Relaxed structures: Fm-3m Pb(111) on Pm-3m TiIr3(111)

7 cells of Pb(111) on 3 of TiIr3(111), with [12-3] along [1-21]; the film is strained by +1.3% and +1.3% in the plane and −1.5% along its normal. The learned potential PET-MAD placed the film on the substrate, for up to three pairs of terminations. DFT then relaxed up to 6 Å on each side of the interface, with the rest of the substrate held and the rest of the film rigid, and the same atoms of each slab alone.

The interface (Ir54Pb35Ti18), relaxed in r2SCAN+rVV10:
107
Lattice="0 9.408 0 -8.1476 -4.704 0 0 0 38.4" pbc="T T F"
Ir -6.806 -0.796 6.782
Ir -4.057 -0.796 6.782
Ir -5.432 1.583 6.781
Ir -0.001 1.583 6.781
Ir -6.773 3.908 6.782
Ir -4.09 3.908 6.782
Ir -1.341 3.908 6.782
Ir -2.717 6.287 6.781
Ir -1.374 8.612 6.782
Ti -8.145 1.567 6.88
Ti -2.713 1.567 6.88
Ti -5.429 6.271 6.88
Ti -2.721 -1.565 8.897
Ti -5.437 3.139 8.897
Ti -0.005 3.139 8.897
Ir -6.792 -3.92 8.954
Ir -5.431 -1.565 8.953
Ir -6.787 0.782 8.953
Ir -4.076 0.784 8.954
Ir -1.355 0.782 8.953
Ir -8.146 3.139 8.953
Ir -2.715 3.139 8.953
Ir -4.071 5.486 8.953
Ir -1.36 5.488 8.954
Ir -6.79 -2.352 11.172
Ir -4.074 -2.352 11.172
Ti -5.432 0 11.172
Ir -2.716 0 11.172
Ti 0 0 11.172
Ir -6.79 2.352 11.172
Ir -4.074 2.352 11.172
Ir -1.358 2.352 11.172
Ir -5.432 4.704 11.172
Ti -2.716 4.704 11.172
Ir 0 4.704 11.172
Ir -1.358 7.056 11.172
Ti -2.715 1.564 13.348
Ti -0.001 6.273 13.35
Ir -8.144 -3.142 13.384
Ir -6.783 -0.781 13.388
Ir -4.066 -0.78 13.399
Ir -5.426 1.572 13.398
Ir -6.787 3.912 13.398
Ir -4.077 3.919 13.399
Ir -1.363 3.918 13.386
Ti -5.424 6.269 13.352
Ir -2.721 6.275 13.399
Ir -1.355 8.612 13.398
Ti -8.145 -1.574 15.517
Ir -5.412 -1.568 15.601
Ir -6.782 0.784 15.6
Ir -4.062 0.777 15.624
Ir -1.349 0.764 15.594
Ir -8.139 3.127 15.618
Ir -2.713 3.124 15.598
Ir -6.777 5.48 15.594
Ir -4.067 5.483 15.626
Ir -1.362 5.485 15.598
Ti -5.421 3.131 15.692
Ti -2.706 7.832 15.714
Ti -8.117 4.691 17.649
Ir -6.825 -2.329 17.732
Ir -8.138 -0.067 17.721
Ti -5.424 0.003 17.654
Ir -1.289 2.355 17.727
Ti -2.704 4.679 17.657
Ir -2.666 -0.005 17.846
Ir -5.438 4.71 17.844
Ir -4.082 -2.343 17.869
Ir -6.783 2.321 17.851
Ir -4.031 2.345 17.872
Ir -1.351 7.017 17.86
Pb -6.338 -3.106 20.248
Pb -5.399 3.125 20.228
Pb -4.125 -0.4 20.3
Pb -7.561 0.591 20.253
Pb -2.12 2.457 20.265
Pb -2.915 5.993 20.297
Pb -0.934 8.536 20.287
Pb -8.117 -3.794 23.306
Pb -5.826 -1.056 23.329
Pb -3.472 1.629 23.337
Pb -6.962 2.25 23.295
Pb -1.113 4.257 23.291
Pb -2.308 7.643 23.278
Pb -4.625 4.983 23.371
Pb -4.271 -2.216 26.174
Pb -7.763 -1.544 26.174
Pb -1.943 0.472 26.174
Pb -5.435 1.144 26.174
Pb -3.107 3.832 26.174
Pb -6.599 4.504 26.174
Pb -0.779 6.52 26.174
Pb -6.21 -2.889 29.062
Pb -3.882 -0.201 29.062
Pb -7.374 0.471 29.062
Pb -1.554 2.487 29.062
Pb -5.046 3.159 29.062
Pb -2.718 5.847 29.062
Pb -0.391 8.535 29.062
Pb -8.141 -3.563 31.773
Pb -5.813 -0.875 31.773
Pb -3.485 1.813 31.773
Pb -6.977 2.485 31.773
Pb -1.157 4.501 31.773
Pb -4.649 5.173 31.773
Pb -2.321 7.861 31.773

The strained slab of Fm-3m Pb(111) alone (Pb35), relaxed in r2SCAN+rVV10:
35
Lattice="0 9.408 0 -8.1476 -4.704 0 0 0 25.6" pbc="T T F"
Pb -6.21 -3.115 7.361
Pb -3.882 -0.427 7.361
Pb -7.375 0.244 7.361
Pb -1.552 2.261 7.36
Pb -5.044 2.933 7.361
Pb -2.719 5.621 7.361
Pb -0.389 8.309 7.361
Pb -8.11 -3.783 9.982
Pb -5.781 -1.095 9.982
Pb -3.454 1.593 9.982
Pb -6.945 2.265 9.981
Pb -1.126 4.281 9.982
Pb -4.618 4.953 9.982
Pb -2.29 7.641 9.982
Pb -7.691 -1.786 12.788
Pb -1.872 0.23 12.788
Pb -5.363 0.902 12.788
Pb -3.035 3.59 12.788
Pb -6.527 4.262 12.788
Pb -0.708 6.278 12.788
Pb -4.199 6.95 12.788
Pb -6.139 -3.131 15.676
Pb -3.811 -0.443 15.676
Pb -7.303 0.229 15.676
Pb -1.483 2.245 15.676
Pb -4.975 2.917 15.676
Pb -2.647 5.605 15.676
Pb -0.319 8.293 15.676
Pb -8.07 -3.805 18.387
Pb -5.742 -1.117 18.387
Pb -3.414 1.57 18.387
Pb -6.906 2.242 18.387
Pb -1.086 4.258 18.387
Pb -4.578 4.93 18.387
Pb -2.25 7.619 18.387
